Relaxed structures: Fm-3m LaSe(100) on Im-3m Mo(100)

1 cell of LaSe(100) on 2 of Mo(100), with [01-1] along [01-1]; the film is strained by +3.5% and +3.5% in the plane and −1.1% along its normal. The learned potential PET-MAD placed the film on the substrate, for up to three pairs of terminations. DFT then relaxed up to 6 Å on each side of the interface, with the rest of the substrate held and the rest of the film rigid, and the same atoms of each slab alone.

The interface (4 La, 16 Mo and 4 Se atoms), relaxed in r2SCAN+rVV10:
24
Lattice="3.1488 3.1488 0 -3.1488 3.1488 0 0 0 35.84" pbc="T T F"
Mo -1.565 1.579 6.884
Mo -1.565 4.728 6.884
Mo -3.146 3.149 8.237
Mo 0.003 3.149 8.237
Mo -1.572 1.576 9.897
Mo -1.572 4.724 9.897
Mo 0 0 11.43
Mo 0 3.149 11.43
Mo -1.574 1.575 13.057
Mo 1.575 1.575 13.054
Mo 0 0 14.556
Mo 0 3.149 14.556
Mo -1.574 1.575 16.162
Mo 1.575 1.575 16.194
Mo 0 0.001 17.636
Mo 0 3.149 17.636
Se -1.574 1.576 19.396
La 1.575 1.575 19.858
La -1.574 1.579 22.86
Se 1.575 1.579 22.861
Se -1.575 1.58 25.815
La 1.576 1.581 25.85
La -1.577 1.581 28.678
Se 1.575 1.581 28.95

The strained slab of Fm-3m LaSe(100) alone (4 La and 4 Se atoms), relaxed in r2SCAN+rVV10:
8
Lattice="3.1488 3.1488 0 -3.1488 3.1488 0 0 0 22.4" pbc="T T F"
Se -1.572 1.588 6.547
La 1.577 1.588 6.845
La -1.571 1.588 9.669
Se 1.578 1.588 9.719
Se -1.572 1.587 12.676
La 1.579 1.588 12.711
La -1.574 1.587 15.54
Se 1.577 1.588 15.811
